Relaxed point defects in Ho2Pt9Ge3 (C2/c)

Each is one defect in a periodic cell, named by the atoms that it adds and removes. Nearby atoms may have rearranged, and its site needn't be the most stable one. Unless it was free, the lattice is the bulk crystal's, which may come from another functional.

One Ho vacancy (Ge18Ho11Pt54), relaxed in r2SCAN:
83
Lattice="-4.513 0 8.9669 13.3927 0 0.005 6.6963 11.6475 0.0025" pbc="T T T"
Ge 5.478 5.648 0.006
Ge 16.769 9.709 0.031
Ge 7.92 9.949 0.041
Ge 12.246 1.752 0.081
Ge 3.257 1.957 0.058
Pt 5.561 3.228 0.657
Pt 10.052 3.263 0.711
Pt 14.523 3.275 0.728
Pt 7.855 7.061 0.704
Pt 12.242 7.132 0.673
Pt 16.731 7.113 0.706
Pt 10.058 11.029 0.738
Pt 14.624 10.951 0.743
Pt 18.95 10.984 0.698
Ho 10.037 0.671 2.241
Pt 7.027 1.503 2.182
Ho 3.32 4.524 2.223
Pt 13.689 5.417 2.21
Pt 5.556 6.702 2.238
Ho 9.998 8.427 2.23
Pt 7.012 9.226 2.179
Pt 12.313 10.598 2.21
Pt 4.142 1.506 2.29
Pt 12.238 2.854 2.256
Ho 7.812 4.537 2.258
Pt 10.806 5.401 2.31
Ho 14.513 8.419 2.271
Pt 17.513 9.234 2.328
Pt 1.079 3.25 3.738
Pt 10.05 10.936 3.737
Pt 5.578 3.221 3.824
Pt 9.955 3.218 3.779
Pt 3.257 7.053 3.781
Pt 7.761 7.129 3.793
Pt 12.261 7.141 3.833
Pt 5.581 10.981 3.812
Pt 14.491 11.013 3.793
Ge -0.967 1.735 4.414
Ge 3.176 2.056 4.446
Ge 7.835 9.77 4.414
Ge 7.792 1.934 4.497
Ge 5.643 5.647 4.462
Ge 1.088 5.791 4.495
Ge 9.908 6.003 4.505
Ge 12.308 9.584 4.468
Ge 16.646 9.878 4.524
Pt 1.147 0.601 5.078
Pt 10.013 0.658 5.153
Pt 3.299 4.489 5.158
Pt 7.784 4.515 5.213
Pt 12.325 4.554 5.216
Pt 9.991 8.417 5.178
Pt 14.482 8.419 5.21
Pt 5.614 8.479 5.231
Pt 5.624 0.689 5.252
Pt -1.905 2.35 6.635
Pt 3.298 1.043 6.72
Ho 1.063 3.158 6.7
Ho 5.56 3.224 6.745
Pt 10.021 4.919 6.709
Pt 4.743 6.274 6.65
Ho 7.745 7.122 6.716
Ho 12.253 7.109 6.747
Pt 11.462 10.14 6.714
Ho 14.483 11.002 6.736
Pt 8.567 2.384 6.808
Pt 1.862 6.268 6.774
Pt 3.295 8.855 6.763
Pt 8.547 10.153 6.779
Ho 5.591 11.031 6.753
Pt -1.158 4.491 8.229
Pt 7.699 4.587 8.225
Pt 1.053 0.663 8.325
Pt 5.549 0.66 8.256
Pt 3.316 4.518 8.281
Pt 1.012 8.443 8.259
Pt 5.503 8.412 8.255
Pt 9.996 8.396 8.302
Pt -3.372 0.693 8.38
Ge 3.41 2.098 8.947
Ge 5.524 5.833 8.961
Ge 10.087 5.941 8.956
Ge 7.631 9.556 8.969
